Relaxed point defects in NiCo3Si4 (R3)

Each is one defect in a periodic cell, named by the atoms that it adds and removes. Nearby atoms may have rearranged, and its site needn't be the most stable one. Unless it was free, the lattice is the bulk crystal's, which may come from another functional.

One Si vacancy (Co27Ni9Si35), relaxed in r2SCAN:
71
Lattice="3.1058 -5.3794 -7.6403 3.1058 5.3794 -7.6403 6.2116 0 7.6403" pbc="T T T"
Ni 6.202 0.046 -14.169
Si 5.613 -1.466 -12.337
Si 7.766 0.21 -12.331
Si 5.241 1.257 -12.316
Co 7.123 -1.29 -10.567
Co 4.639 -0.152 -10.571
Co 6.878 1.435 -10.562
Si 5.248 -2.347 -9.783
Si 8.719 0.342 -9.778
Si 4.665 1.999 -9.772
Si 6.203 -0.001 -8.846
Co 4.63 -3.719 -8.022
Co 6.862 -2.154 -8.017
Co 4.055 0.53 -8.029
Co 10.221 0.505 -8.022
Co 7.73 1.636 -8.011
Co 3.767 3.237 -8.013
Si 4.566 -1.54 -7.24
Si 8.348 -0.545 -7.227
Si 5.604 2.126 -7.224
Ni 6.21 -0.007 -6.51
Si 6.197 -3.574 -6.311
Si 3.073 1.692 -6.344
Si 9.33 1.811 -6.302
Co 4.021 -3.072 -5.466
Co 7.75 -1.943 -5.474
Co 9.979 -0.357 -5.473
Co 7.127 2.301 -5.473
Co 4.627 3.435 -5.473
Co 3.826 -0.358 -5.427
Si 5.628 -1.458 -4.67
Si 7.781 0.208 -4.671
Si 5.256 1.248 -4.669
Ni 6.219 -3.592 -3.976
Ni 3.113 1.789 -3.978
Ni 9.3 1.781 -3.944
Si 3.109 -1.785 -3.758
Si 9.327 -1.804 -3.764
Si 6.212 3.587 -3.763
Co 7.142 -1.29 -2.931
Co 4.67 -0.148 -2.882
Co 6.873 1.436 -2.925
Si 7.784 -3.372 -2.134
Si 5.258 -2.342 -2.13
Si 2.517 0.332 -2.149
Si 4.676 1.996 -2.123
Si 8.352 3.052 -2.147
Si 8.704 0.322 -2.033
Ni 9.33 -1.795 -1.458
Ni 3.109 -1.796 -1.42
Ni 6.198 3.602 -1.433
Si 6.296 -0.028 -1.156
Co 6.815 -2.202 -0.415
Co 4.008 0.503 -0.37
Co 7.743 1.728 -0.405
Si 8.703 -3.123 0.418
Si 4.699 -1.576 0.412
Si 2.134 -0.539 0.411
Si 5.62 2.116 0.404
Si 7.782 3.818 0.411
Ni 6.213 0.009 1.129
Co 7.745 -1.996 2.217
Co 3.752 -0.361 2.17
Co 7.132 2.295 2.155
Si 7.808 0.179 2.848
Si 5.638 -1.453 2.931
Si 5.261 1.234 2.935
Co 7.126 -1.29 4.722
Co 4.645 -0.14 4.705
Co 6.891 1.408 4.682
Si 6.213 0.014 6.424
